Relaxed point defects in Mg2SiO4 (Pnma)

Each is one defect in a periodic cell, named by the atoms that it adds and removes. Nearby atoms may have rearranged, and its site needn't be the most stable one. Unless it was free, the lattice is the bulk crystal's, which may come from another functional.

Tl in place of one Mg atom (Mg31O64Si16Tl, charge +1), loosely relaxed in r2SCAN:
112
Lattice="0 -5.9744 -9.5041 0 5.9744 -9.5041 10.1835 -5.9744 0" pbc="T T T"
O 1.649 -0.299 -17.767
Si 0.919 -1.574 -16.985
Mg 5.092 -2.992 -16.631
Si 9.142 -4.484 -16.282
O 8.48 -5.792 -15.57
O 8.481 -3.175 -15.571
O 6.035 -1.498 -15.522
O 0.452 1.491 -15.511
O 0.93 -1.479 -15.377
O 5.628 -4.484 -15.308
O 3.422 -3.183 -15.32
O 3.506 0.17 -15.282
Si 4.126 -4.484 -14.606
Mg 2.82 -1.524 -14.27
Mg 10.123 -5.998 -14.229
Mg 7.328 -4.483 -14.193
Mg 10.122 -2.967 -14.23
Si 6.054 -1.491 -13.904
O 6.753 -6.175 -13.19
O 9.215 -4.484 -13.156
O 6.753 -2.792 -13.19
O 4.55 -1.491 -13.202
O 4.152 -4.483 -12.988
O 1.651 -0.193 -12.96
O 9.63 -7.482 -12.933
O 1.661 -2.793 -12.939
Si 0.952 -1.49 -12.234
Mg 5.101 -5.982 -11.896
Mg 2.271 -4.484 -11.917
Mg 5.101 -2.984 -11.896
Mg 5.106 -0.005 -11.87
Mg 2.269 1.491 -11.929
Mg 7.901 -7.469 -11.837
Mg 7.901 -1.497 -11.837
Si 9.211 -4.483 -11.539
O 0.537 1.491 -10.851
O 8.515 -9.159 -10.818
O 6.021 -7.472 -10.773
O 8.517 -5.785 -10.822
O 0.543 -4.484 -10.812
O 8.518 -3.181 -10.822
O 6.021 -1.494 -10.772
O 3.444 -5.783 -10.556
O 5.67 -4.483 -10.599
O 3.444 -3.184 -10.556
O 0.927 -1.481 -10.618
O 3.432 0.196 -10.576
O 5.637 1.491 -10.557
O 3.432 2.786 -10.576
O 0.927 4.464 -10.618
Si 4.183 -4.483 -9.893
Si 4.136 1.491 -9.854
Mg 2.835 -7.5 -9.577
Mg 2.834 -1.467 -9.577
Mg 10.14 -8.933 -9.535
Mg 10.172 -5.958 -9.528
Mg 7.377 -4.483 -9.468
Mg 10.172 -3.009 -9.528
Mg 10.141 -0.034 -9.536
Mg 7.349 1.491 -9.474
Si 6.048 -7.478 -9.157
Si 6.048 -1.489 -9.157
O 9.283 -10.458 -8.384
O 6.753 -8.777 -8.443
O 4.548 -7.464 -8.444
O 6.766 -6.179 -8.448
O 9.246 -4.483 -8.397
O 6.766 -2.788 -8.447
O 4.548 -1.503 -8.443
O 6.753 -0.19 -8.443
O 4.285 -4.483 -8.265
O 1.649 -2.694 -8.262
O 9.618 -7.453 -8.192
O 9.618 -1.513 -8.192
O 1.638 -0.15 -8.203
O 4.156 1.491 -8.236
O 1.636 3.131 -8.203
Si 0.919 -1.418 -7.48
Tl 2.263 -4.484 -7.206
Mg 2.281 1.491 -7.165
Mg 7.9 -7.459 -7.089
Mg 5.176 -5.988 -7.122
Mg 5.176 -2.979 -7.122
Mg 7.9 -1.507 -7.089
Mg 5.092 0 -7.127
Si 9.232 -4.483 -6.779
O 8.533 -5.785 -6.063
O 8.533 -3.181 -6.063
O 0.551 1.491 -6.07
O 6.034 -1.494 -6.018
O 0.931 -1.513 -5.872
O 5.689 -4.484 -5.804
O 3.506 -3.163 -5.778
O 3.422 0.19 -5.816
Si 4.215 -4.484 -5.07
Mg 2.82 -1.468 -4.766
Mg 7.4 -4.483 -4.692
Mg 0.003 0.006 -4.746
Mg 0.003 2.977 -4.746
Si 6.053 -1.5 -4.4
O 6.756 -6.165 -3.689
O 6.756 -2.801 -3.689
O 4.549 -1.5 -3.697
O 9.259 -4.484 -3.638
O 4.189 -4.483 -3.466
O 1.651 -2.799 -3.456
O 9.63 -7.459 -3.429
O 1.661 -0.199 -3.436
Si 0.952 -1.502 -2.731
Mg 5.106 -2.988 -2.366
Si 9.227 -4.483 -2.023
O 8.514 -5.782 -1.314

Tl in place of one Mg atom (Mg31O64Si16Tl, charge -1), loosely relaxed in r2SCAN:
112
Lattice="0 -5.9744 -9.5041 0 5.9744 -9.5041 10.1835 -5.9744 0" pbc="T T T"
O 2.096 -0.507 -17.34
Si 1.056 -1.658 -16.88
Mg 5.093 -2.995 -16.654
Si 9.146 -4.415 -16.261
O 8.477 -5.747 -15.565
O 0.503 1.483 -15.63
O 8.504 -3.13 -15.456
O 5.995 -1.506 -15.53
O 5.649 -4.486 -15.316
O 3.445 -3.186 -15.336
O 0.924 -1.578 -15.27
O 3.459 0.21 -15.24
Si 4.147 -4.478 -14.62
Mg 10.174 -5.991 -14.278
Mg 2.817 -1.482 -14.293
Mg 0.004 2.974 -14.262
Mg 7.359 -4.468 -14.185
Si 6.03 -1.505 -13.914
O 6.735 -6.164 -13.198
O 6.733 -2.798 -13.185
O 4.539 -1.501 -13.191
O 9.248 -4.49 -13.145
O 4.157 -4.482 -13.001
O 1.76 -2.701 -12.995
O 9.637 -7.485 -12.921
O 1.627 -0.143 -12.947
Si 0.97 -1.478 -12.235
Mg 2.266 -4.41 -12
Mg 7.884 -7.403 -11.86
Mg 5.056 -5.979 -11.885
Mg 5.09 -2.984 -11.877
Mg 5.107 -0.001 -11.894
Mg 2.272 1.504 -11.925
Mg 7.926 -1.448 -11.841
Si 9.231 -4.463 -11.527
O 0.456 -4.012 -11.243
O 8.363 -9.079 -10.854
O 5.997 -7.442 -10.782
O 8.501 -5.753 -10.819
O 8.528 -3.157 -10.82
O 6.03 -1.497 -10.78
O 0.543 1.491 -10.83
O 1.097 4.233 -10.677
O 3.407 -5.789 -10.562
O 5.62 -4.488 -10.566
O 3.422 -3.184 -10.576
O 0.941 -1.42 -10.613
O 3.441 0.172 -10.577
O 5.649 1.467 -10.566
O 3.466 2.762 -10.572
Si 4.117 -4.488 -9.86
Si 4.155 1.461 -9.86
Mg 10.062 -8.872 -9.575
Mg 2.804 -1.502 -9.554
Mg 2.858 -7.565 -9.506
Tl 0.492 -5.663 -9.467
Mg 7.363 -4.488 -9.468
Mg 0.023 0.037 -9.502
Mg 7.362 1.496 -9.491
Mg 0.007 3.002 -9.482
Si 6.046 -7.459 -9.163
Si 6.055 -1.503 -9.164
O 4.558 -7.486 -8.459
O 6.753 -2.807 -8.456
O 4.551 -1.5 -8.462
O 6.771 -0.213 -8.453
O 6.732 -8.754 -8.446
O 6.737 -6.156 -8.449
O 9.242 -4.492 -8.407
O 8.998 -10.182 -8.327
O 9.626 -7.418 -8.196
O 4.147 -4.478 -8.242
O 1.629 -2.818 -8.197
O 1.688 -0.228 -8.192
O 4.188 1.46 -8.243
O 1.66 3.009 -8.177
O 9.731 -1.601 -8.038
Si 0.94 -1.512 -7.492
Mg 2.28 1.413 -7.156
Mg 7.895 -7.478 -7.093
Mg 5.031 -5.996 -7.13
Mg 2.284 -4.53 -7.133
Mg 5.099 -2.994 -7.147
Mg 7.951 -1.491 -7.098
Mg 5.122 -0.006 -7.138
Si 9.215 -4.491 -6.789
O 8.505 -5.8 -6.095
O 8.488 -3.201 -6.088
O 0.529 1.466 -6.067
O 6.017 -1.489 -6.031
O 0.92 -1.497 -5.874
O 5.641 -4.47 -5.836
O 3.448 -3.174 -5.826
O 3.44 0.19 -5.82
Si 4.163 -4.455 -5.086
Mg 7.338 -4.481 -4.766
Mg 2.815 -1.501 -4.826
Mg 10.132 -5.992 -4.747
Mg 10.165 -3.008 -4.735
Si 6.028 -1.488 -4.414
O 9.121 -4.463 -3.767
O 6.735 -6.172 -3.726
O 6.728 -2.788 -3.713
O 4.528 -1.487 -3.707
O 4.197 -4.452 -3.472
O 1.686 -2.823 -3.545
O 9.661 -7.493 -3.416
O 1.658 -0.203 -3.432
Si 1.002 -1.551 -2.756
Mg 5.118 -2.989 -2.364
Si 9.102 -4.344 -2.15
O 8.427 -5.654 -1.457

Tl in place of one Mg atom (Mg31O64Si16Tl, atomic moments summing to 0.9 μB), relaxed in r2SCAN:
112
Lattice="0 -5.9744 -9.5041 0 5.9744 -9.5041 10.1835 -5.9744 0" pbc="T T T"
O 1.63 -0.42 -17.844
Si 0.901 -1.62 -17.006
Mg 5.087 -2.995 -16.629
Si 9.125 -4.486 -16.269
O 8.437 -5.797 -15.579
O 8.438 -3.174 -15.579
O 6.036 -1.51 -15.518
O 0.39 1.489 -15.468
O 0.919 -1.499 -15.394
O 5.616 -4.486 -15.304
O 3.413 -3.185 -15.319
O 3.59 0.132 -15.225
Si 4.115 -4.486 -14.605
Mg 10.111 -2.973 -14.251
Mg 2.826 -1.503 -14.283
Mg 10.111 -5.998 -14.25
Mg 7.321 -4.486 -14.198
Si 6.047 -1.495 -13.902
O 6.753 -6.178 -13.19
O 9.186 -4.486 -13.154
O 6.753 -2.793 -13.19
O 4.551 -1.51 -13.184
O 4.142 -4.486 -12.99
O 1.642 -0.192 -12.975
O 9.62 -7.481 -12.949
O 1.655 -2.794 -12.938
Si 0.942 -1.485 -12.249
Mg 5.107 -5.983 -11.899
Mg 2.282 -4.487 -11.899
Mg 5.108 -2.988 -11.899
Mg 5.1 -0.007 -11.869
Mg 2.266 1.488 -11.943
Mg 7.898 -7.472 -11.836
Mg 7.898 -1.499 -11.836
Si 9.192 -4.486 -11.543
O 0.522 1.488 -10.865
O 8.519 -9.16 -10.814
O 6.023 -7.481 -10.77
O 8.505 -5.788 -10.821
O 0.547 -4.486 -10.805
O 8.505 -3.183 -10.822
O 6.023 -1.49 -10.77
O 5.701 -4.486 -10.654
O 3.472 -5.78 -10.552
O 3.473 -3.191 -10.553
O 0.906 -1.463 -10.639
O 3.425 0.192 -10.573
O 3.425 2.784 -10.573
O 0.906 4.44 -10.639
O 5.633 1.488 -10.55
Si 4.234 -4.486 -9.89
Si 4.129 1.488 -9.851
Mg 2.828 -7.5 -9.58
Mg 2.829 -1.474 -9.582
Mg 10.15 -8.924 -9.518
Mg 10.154 -5.95 -9.533
Mg 7.356 -4.486 -9.455
Mg 10.153 -3.022 -9.533
Mg 10.151 -0.048 -9.519
Mg 7.352 1.488 -9.467
Si 6.046 -7.489 -9.153
Si 6.046 -1.482 -9.153
O 9.269 -10.461 -8.378
O 6.741 -8.794 -8.443
O 4.547 -7.476 -8.443
O 6.78 -6.204 -8.447
O 9.212 -4.485 -8.392
O 6.78 -2.768 -8.447
O 4.547 -1.495 -8.443
O 6.741 -0.177 -8.443
O 4.476 -4.486 -8.299
O 1.631 -2.576 -8.34
O 9.585 -7.427 -8.192
O 9.585 -1.545 -8.192
O 1.586 -0.075 -8.201
O 4.152 1.488 -8.234
O 1.587 3.053 -8.201
Si 0.901 -1.376 -7.502
Tl 2.235 -4.486 -7.289
Mg 2.268 1.488 -7.152
Mg 7.889 -7.459 -7.087
Mg 5.172 -5.983 -7.11
Mg 5.172 -2.989 -7.11
Mg 7.889 -1.512 -7.086
Mg 5.087 -0.003 -7.124
Si 9.218 -4.486 -6.775
O 8.524 -5.787 -6.053
O 8.524 -3.184 -6.053
O 0.534 1.489 -6.056
O 6.034 -1.488 -6.014
O 0.92 -1.497 -5.889
O 5.724 -4.486 -5.793
O 3.413 0.187 -5.815
O 3.59 -3.128 -5.721
Si 4.238 -4.486 -5.064
Mg 2.826 -1.494 -4.778
Mg 7.399 -4.486 -4.684
Mg 0 0.003 -4.749
Mg 0 2.975 -4.749
Si 6.046 -1.502 -4.398
O 6.754 -6.173 -3.682
O 6.753 -2.799 -3.682
O 4.55 -1.487 -3.679
O 9.258 -4.486 -3.63
O 1.642 -2.805 -3.47
O 9.62 -7.464 -3.445
O 4.201 -4.486 -3.449
O 1.656 -0.204 -3.434
Si 0.942 -1.512 -2.744
Mg 5.099 -2.99 -2.364
Si 9.234 -4.486 -2.014
O 8.519 -5.785 -1.309

Al in place of one Si atom (AlMg32O64Si15, charge +1), loosely relaxed in r2SCAN:
112
Lattice="0 -5.9744 -9.5041 0 5.9744 -9.5041 10.1835 -5.9744 0" pbc="T T T"
O 1.618 -0.247 -17.752
Si 0.92 -1.532 -16.996
Mg 5.094 -2.975 -16.635
Si 9.254 -4.468 -16.283
O 8.545 -5.766 -15.573
O 8.553 -3.168 -15.563
O 0.588 1.497 -15.583
O 5.985 -1.412 -15.547
O 3.275 -0.047 -15.485
O 0.868 -1.528 -15.379
O 5.669 -4.461 -15.313
O 3.426 -3.227 -15.337
Si 4.17 -4.492 -14.615
Mg 2.749 -1.645 -14.357
Mg 10.181 -5.979 -14.264
Mg 7.381 -4.461 -14.216
Si 6.02 -1.424 -13.93
O 6.755 -6.17 -13.217
O 6.737 -2.715 -13.221
O 4.506 -1.407 -13.243
O 9.257 -4.481 -13.149
O 4.173 -4.468 -12.999
O 1.663 -2.784 -12.952
O 1.687 -0.171 -12.962
O 9.651 -7.452 -12.927
O 4.09 1.47 -12.724
Si 0.973 -1.472 -12.232
Mg 5.12 -5.967 -11.892
Mg 2.272 -4.467 -11.92
Mg 5.086 -2.956 -11.908
Mg 7.912 -7.466 -11.835
Mg 7.924 -1.508 -11.847
Mg 5.098 0.029 -11.797
Mg 2.274 1.515 -11.792
Si 9.225 -4.496 -11.531
O 8.536 -9.15 -10.808
O 6.035 -7.457 -10.777
O 8.518 -5.791 -10.814
O 0.561 -4.483 -10.809
O 8.514 -3.192 -10.834
O 6.054 -1.467 -10.808
O 0.534 1.482 -10.81
O 3.433 -5.777 -10.593
O 5.644 -4.458 -10.592
O 3.435 -3.162 -10.594
O 0.952 -1.486 -10.612
O 0.91 4.457 -10.619
O 3.432 0.198 -10.476
O 5.649 1.519 -10.488
O 3.413 2.802 -10.497
Si 4.14 -4.472 -9.904
Si 4.142 1.51 -9.799
Mg 2.796 -7.471 -9.557
Mg 7.365 -4.487 -9.488
Mg 0.026 -2.986 -9.499
Mg 10.16 -3.006 -9.503
Mg 2.833 -1.483 -9.541
Mg 0.006 -0.009 -9.486
Mg 10.153 -0.024 -9.512
Mg 7.38 1.539 -9.442
Si 6.043 -7.447 -9.159
Si 6.094 -1.45 -9.193
O 4.53 -7.491 -8.483
O 6.783 -2.771 -8.493
O 4.586 -1.46 -8.492
O 9.276 -10.447 -8.395
O 6.777 -8.721 -8.422
O 6.7 -6.124 -8.437
O 9.232 -4.501 -8.389
O 6.793 -0.174 -8.448
O 4.145 -4.474 -8.283
O 9.673 -7.486 -8.151
O 9.604 -1.52 -8.197
O 1.678 -0.201 -8.174
O 4.177 1.5 -8.185
O 1.631 3.146 -8.187
O 1.725 -2.806 -8.15
Si 0.996 -1.504 -7.457
Mg 2.256 -4.614 -7.283
Mg 5.153 -2.948 -7.316
Mg 4.928 -6.012 -7.193
Mg 2.277 1.486 -7.171
Mg 7.906 -7.46 -7.09
Mg 7.92 -1.476 -7.079
Mg 5.131 0.013 -7.135
Si 9.213 -4.494 -6.774
O 8.479 -3.206 -6.053
O 0.53 1.482 -6.066
O 8.497 -5.782 -6.043
O 6.037 -1.505 -6.042
O 5.233 -4.246 -5.803
O 3.878 -3.412 -5.828
O 1.018 -1.513 -5.834
O 3.475 0.169 -5.805
Al 3.837 -4.924 -4.809
Mg 0.001 -0.004 -4.752
Mg 0.016 -2.994 -4.749
Mg 10.169 -2.985 -4.744
Mg 2.819 -1.342 -4.67
Mg 7.467 -4.422 -4.605
Si 6.047 -1.499 -4.419
O 6.685 -6.061 -3.748
O 6.751 -2.793 -3.691
O 4.55 -1.492 -3.699
O 9.279 -4.472 -3.627
O 1.694 -2.779 -3.45
O 9.639 -7.475 -3.449
O 1.647 -0.18 -3.419
Si 0.946 -1.5 -2.724
Mg 5.071 -2.988 -2.35
Si 9.246 -4.476 -2.007
O 8.526 -5.783 -1.329

Al in place of one Si atom (AlMg32O64Si15, atomic moments summing to 0.9 μB), relaxed in r2SCAN:
112
Lattice="0 -5.9744 -9.5041 0 5.9744 -9.5041 10.1835 -5.9744 0" pbc="T T T"
O 1.648 -0.199 -17.702
Si 0.944 -1.497 -16.981
Mg 5.091 -2.982 -16.627
Si 9.236 -4.483 -16.283
O 8.53 -5.782 -15.57
O 8.531 -3.184 -15.57
O 0.56 1.492 -15.581
O 6.024 -1.484 -15.526
O 0.915 -1.494 -15.364
O 3.416 0.123 -15.392
O 5.644 -4.481 -15.304
O 3.433 -3.183 -15.313
Si 4.141 -4.479 -14.602
Mg 2.812 -1.504 -14.311
Mg -0.001 -0.002 -14.252
Mg 0.001 2.984 -14.252
Mg 7.368 -4.48 -14.212
Si 6.043 -1.487 -13.908
O 6.751 -6.174 -13.195
O 6.75 -2.787 -13.194
O 4.54 -1.484 -13.208
O 9.25 -4.483 -13.149
O 4.162 -4.482 -12.985
O 9.633 -7.471 -12.933
O 1.653 -2.799 -12.943
O 1.658 -0.195 -12.945
Si 0.954 -1.496 -12.231
Mg 5.092 -5.98 -11.883
Mg 2.27 -4.483 -11.926
Mg 5.088 -2.981 -11.884
Mg 5.079 0.014 -11.854
Mg 2.297 1.491 -11.898
Mg 7.907 -7.471 -11.836
Mg 7.907 -1.496 -11.836
Si 9.231 -4.484 -11.531
O 8.52 -9.159 -10.819
O 6.025 -7.471 -10.774
O 8.525 -5.784 -10.82
O 0.544 -4.484 -10.826
O 8.525 -3.184 -10.82
O 6.025 -1.491 -10.775
O 0.548 1.49 -10.826
O 3.429 -5.784 -10.577
O 5.64 -4.481 -10.571
O 3.43 -3.181 -10.575
O 0.93 -1.496 -10.613
O 0.929 4.478 -10.613
O 3.423 0.189 -10.511
O 5.641 1.493 -10.505
O 3.422 2.798 -10.511
Si 4.137 -4.483 -9.871
Si 4.133 1.493 -9.818
Mg 10.179 -8.962 -9.509
Mg 2.816 -7.465 -9.538
Mg 7.365 -4.482 -9.466
Mg 2.817 -1.497 -9.54
Mg 0.004 -0.003 -9.505
Mg 10.176 -0.006 -9.509
Mg 0.004 2.983 -9.505
Mg 7.365 1.494 -9.446
Si 6.048 -7.471 -9.155
Si 6.049 -1.491 -9.156
O 4.547 -7.47 -8.453
O 6.754 -6.167 -8.451
O 6.756 -2.794 -8.452
O 4.547 -1.491 -8.455
O 9.254 -10.458 -8.396
O 6.759 -8.763 -8.434
O 9.255 -4.484 -8.399
O 6.759 -0.199 -8.434
O 4.155 -4.481 -8.257
O 9.629 -7.471 -8.187
O 1.649 -2.796 -8.195
O 9.628 -1.497 -8.187
O 1.656 -0.199 -8.181
O 4.157 1.492 -8.2
O 1.653 3.178 -8.181
Si 0.945 -1.497 -7.476
Mg 5.075 -5.966 -7.15
Mg 2.29 -4.488 -7.201
Mg 5.078 -2.994 -7.154
Mg 2.276 1.491 -7.163
Mg 7.904 -7.469 -7.088
Mg 7.904 -1.496 -7.087
Mg 5.091 -0.006 -7.122
Si 9.234 -4.484 -6.782
O 8.528 -5.784 -6.07
O 8.527 -3.184 -6.071
O 0.548 1.491 -6.07
O 6.025 -1.503 -6.021
O 3.427 -3.103 -5.886
O 0.917 -1.497 -5.859
O 5.679 -4.48 -5.847
O 3.432 0.199 -5.809
Al 4.1 -4.482 -5.017
Mg 10.178 -5.978 -4.75
Mg 10.181 -2.989 -4.751
Mg 2.813 -1.479 -4.806
Mg 7.369 -4.481 -4.714
Si 6.044 -1.499 -4.404
O 6.748 -6.161 -3.696
O 6.748 -2.802 -3.696
O 4.541 -1.501 -3.704
O 9.25 -4.483 -3.645
O 9.633 -7.469 -3.429
O 1.657 -2.797 -3.44
O 1.657 -0.197 -3.441
O 4.143 -4.481 -3.319
Si 0.952 -1.497 -2.726
Mg 5.078 -3 -2.349
Si 9.226 -4.484 -2.027
O 8.519 -5.783 -1.315

Al in place of one Si atom (AlMg80O160Si39, charge -1), relaxed in r2SCAN:
280
Lattice="-10.1835 -5.9744 9.5041 10.1835 -5.9744 9.5041 0 5.9744 14.2561" pbc="T T T"
Mg -2.272 -1.494 2.417
O 0.9 -1.501 3.637
Mg 2.83 -1.457 4.67
Mg 0.008 0.001 4.749
Mg -0.001 -2.986 4.751
O -3.431 -2.793 5.81
O -0.935 1.493 5.859
O 1.653 -2.8 6.064
O -0.55 -1.497 6.074
O 1.652 -0.192 6.067
Si 0.956 -1.496 6.774
Mg -5.089 -2.984 7.124
Mg 5.087 -2.981 7.128
Mg -2.272 -1.492 7.171
Si -0.957 -4.482 7.479
Si -0.946 1.494 7.476
O 0.544 -4.483 8.185
O -1.659 -3.18 8.19
O -4.156 -1.488 8.235
O -1.656 0.196 8.19
O 0.554 1.492 8.183
O -4.543 -4.479 8.431
O 5.635 -4.481 8.449
O -6.75 -3.181 8.42
O 3.427 -3.182 8.446
O 0.93 -1.498 8.394
O 3.427 0.185 8.495
Si -6.046 -4.479 9.141
Si 4.134 -4.482 9.155
Mg -0.005 -5.975 9.507
Mg 10.18 -5.971 9.505
Mg 7.363 -4.477 9.545
Mg -0.003 -2.985 9.505
Mg 2.816 -1.494 9.473
Mg 0.008 0.001 9.502
Mg 0.008 2.986 9.499
Mg -2.829 -4.48 9.558
Si -4.136 -1.492 9.856
O -3.42 -6.174 10.562
O 6.747 -6.166 10.565
O -0.924 -4.48 10.614
O -3.42 -2.785 10.559
O 6.745 -2.796 10.569
O -5.638 -1.489 10.55
O 4.543 -1.499 10.574
O -3.434 -0.186 10.563
O -0.927 1.495 10.612
O -6.021 -4.48 10.744
O -8.546 -6.159 10.796
O 1.661 -6.169 10.818
O 4.158 -4.483 10.773
O 1.658 -2.792 10.823
O -0.548 -1.49 10.823
O 1.656 -0.191 10.828
Si 0.95 -1.492 11.534
Mg 2.272 -4.481 11.841
Mg 2.275 1.497 11.846
Mg -2.283 -7.46 11.924
Mg -5.111 -5.955 11.911
Mg 5.092 -5.975 11.88
Mg -7.862 -4.48 11.882
Mg -5.111 -3.006 11.909
Mg 5.093 -2.989 11.884
Mg -2.282 -1.5 11.922
Mg -5.099 -0.012 11.883
Mg 5.09 0.001 11.889
Si -0.946 -4.48 12.233
Si 9.224 -4.481 12.229
Si -0.953 1.494 12.23
O -1.636 -5.788 12.94
O 8.514 -5.78 12.941
O -9.646 -4.482 12.934
O 0.558 -4.48 12.939
O -1.635 -3.171 12.941
O 8.513 -3.183 12.943
O -1.657 0.194 12.942
O 0.547 1.495 12.939
O -1.662 2.793 12.94
O -4.145 -7.489 12.994
O 6.023 -7.468 12.987
O -4.143 -1.472 12.992
O 6.02 -1.495 12.995
O 0.935 -7.47 13.147
O -6.781 -5.854 13.104
O -4.469 -4.48 13.124
O -6.781 -3.107 13.103
O 0.923 4.483 13.145
O 3.433 -5.782 13.193
O 5.637 -4.482 13.202
O 3.432 -3.181 13.197
O 0.933 -1.493 13.152
O 3.431 0.193 13.205
Al -6.054 -4.48 13.938
Si 4.136 -4.482 13.908
Si 4.132 1.498 13.913
Mg 2.816 -7.47 14.214
Mg -7.353 -1.531 14.172
Mg 2.816 -1.493 14.22
Mg -0.004 -8.961 14.253
Mg -0.004 -5.973 14.256
Mg -2.854 -4.481 14.262
Mg 7.368 -4.48 14.297
Mg -0.004 -2.988 14.259
Mg -0.002 0 14.257
Mg -2.822 1.488 14.297
Mg -0.002 2.99 14.256
Si -4.139 -7.467 14.611
Si 6.048 -7.467 14.605
Si -4.137 -1.495 14.609
Si 6.045 -1.495 14.611
O -3.436 -8.774 15.326
O -5.64 -7.475 15.315
O 4.545 -7.466 15.308
O -3.42 -6.177 15.326
O 6.749 -6.165 15.319
O -3.418 -2.785 15.324
O 6.748 -2.797 15.323
O -5.639 -1.488 15.311
O 4.544 -1.495 15.317
O -3.433 -0.189 15.323
O 6.749 -0.195 15.324
O -0.929 -4.48 15.366
O -0.933 1.492 15.365
O 4.158 -4.482 15.526
O 4.155 1.493 15.531
O 1.658 -8.769 15.563
O -0.549 -7.469 15.574
O 1.66 -6.169 15.567
O -8.531 -2.798 15.569
O 1.661 -2.793 15.574
O -0.546 -1.491 15.58
O 1.659 -0.191 15.574
O 1.651 3.185 15.572
O -0.558 4.477 15.57
O -6.03 -4.482 15.66
Si 0.953 -7.469 16.279
Si 0.955 -1.492 16.285
Si 0.948 4.493 16.277
Mg -5.106 -5.957 16.638
Mg 5.09 -5.977 16.635
Mg -7.871 -4.481 16.588
Mg 2.269 -4.484 16.594
Mg -5.105 -3.005 16.636
Mg 5.089 -2.989 16.635
Mg -5.095 -0.008 16.629
Mg 5.09 0.003 16.635
Mg 2.27 1.502 16.594
Mg -2.282 -7.463 16.67
Mg -2.283 -1.5 16.669
Mg 7.914 -1.496 16.674
Si -0.961 -10.453 16.979
Si -0.96 -4.481 16.982
Si -0.96 1.489 16.982
O 0.541 -10.455 17.682
O -1.665 -9.153 17.693
O -4.166 -7.467 17.749
O -1.66 -5.782 17.698
O 0.544 -4.481 17.69
O -1.657 -3.179 17.699
O 8.526 -3.184 17.694
O -4.163 -1.496 17.746
O 6.022 -1.496 17.742
O -1.662 0.188 17.696
O 0.542 1.489 17.689
O -1.667 2.787 17.694
O 0.929 -7.468 17.895
O 3.428 -5.784 17.944
O 3.431 -3.183 17.948
O 0.933 -1.495 17.903
O -6.754 0.195 17.944
O -4.546 1.493 17.948
O 3.42 2.783 17.945
O -4.54 -4.481 18.001
O 5.636 -4.481 17.953
O -6.757 -3.172 17.997
O 3.431 0.186 17.95
O 5.633 1.49 17.957
Si -6.048 -4.48 18.685
Si 4.133 -4.486 18.659
Si -6.047 1.495 18.655
Si 4.131 1.491 18.661
Mg -0.004 -8.963 19.008
Mg 2.817 -7.484 18.973
Mg -0.002 -5.977 19.007
Mg 7.368 -4.484 19.049
Mg -0.003 -2.988 19.01
Mg -7.366 -1.491 18.973
Mg 2.817 -1.497 18.969
Mg -0.003 -0.001 19.01
Mg -2.821 1.491 19.048
Mg -2.818 -4.482 19.06
Si -4.142 -7.466 19.365
Si -4.138 -1.497 19.362
Si 6.047 -1.494 19.359
O -0.948 -10.455 20.114
O -3.431 -6.172 20.084
O -0.932 -4.479 20.12
O -3.427 -2.79 20.083
O 6.751 -2.794 20.07
O -5.638 -1.49 20.072
O 4.545 -1.496 20.065
O -3.431 -0.193 20.069
O 6.749 -0.194 20.072
O -0.934 1.491 20.117
O 1.638 -8.777 20.298
O -0.558 -7.465 20.322
O 1.654 -6.173 20.321
O -6.027 -4.479 20.306
O 4.157 -4.481 20.276
O -8.53 -2.794 20.327
O 1.659 -2.795 20.323
O -0.548 -1.493 20.331
O 9.632 -1.493 20.323
O -8.529 -0.192 20.319
O 1.659 -0.195 20.323
O -6.021 1.496 20.271
O 4.155 1.488 20.279
Si 0.948 -7.48 21.027
Si -9.235 -1.492 21.033
Si 0.954 -1.495 21.035
Mg 2.27 -4.49 21.344
Mg 2.269 1.497 21.342
Mg -2.273 -7.468 21.428
Mg -5.094 -2.983 21.394
Mg 5.091 -2.99 21.383
Mg -2.278 -1.493 21.43
Mg 7.911 -1.493 21.424
Mg -5.088 -0.001 21.383
Mg 5.09 0.001 21.385
Si -0.958 -4.48 21.738
O 0.544 -4.479 22.442
O -1.659 0.192 22.447
O 8.518 0.195 22.443
O -1.667 -5.777 22.45
O -1.66 -3.178 22.451
O -4.158 -1.495 22.496
O 6.023 -1.493 22.492
O 0.901 -7.463 22.643
O 3.422 -5.772 22.692
O -4.548 -4.48 22.715
O 5.635 -4.477 22.704
O -6.758 -3.176 22.707
O 3.433 -3.175 22.697
O 0.931 -1.494 22.653
O -6.752 0.196 22.677
O 3.431 0.191 22.699
Si 4.133 -4.48 23.409
Mg -7.367 -1.477 23.728
Mg 2.816 -1.495 23.72
Mg 0.009 -8.964 23.756
Mg 0.001 -5.978 23.759
Mg -2.821 -4.479 23.807
Mg -0.002 -2.988 23.763
Si -4.137 -1.494 24.116
Si 6.046 -1.494 24.11
O -3.435 -2.8 24.824
O 6.75 -2.794 24.821
O -5.639 -1.496 24.812
O 4.544 -1.494 24.816
O -0.933 -4.481 24.869
O 4.158 -4.477 25.027
O -0.55 -7.467 25.081
O 1.656 -6.163 25.07
O 1.66 -2.795 25.073
O -0.548 -1.496 25.08
Si 0.958 -7.468 25.78
Si 0.953 -1.495 25.785
Mg 2.272 -4.486 26.091
Mg -5.101 -2.976 26.144
Mg 5.092 -2.99 26.134
Si -0.957 -4.48 26.486
O -1.663 -5.781 27.198
O 0.546 -4.481 27.191
O -1.659 -3.18 27.199
O 0.93 -7.464 27.4
O 3.434 -3.178 27.446
Mg -0.002 -5.975 28.508
Mg -2.823 -4.475 28.554
O -0.936 -4.481 29.617
Mg 2.272 -4.481 30.843
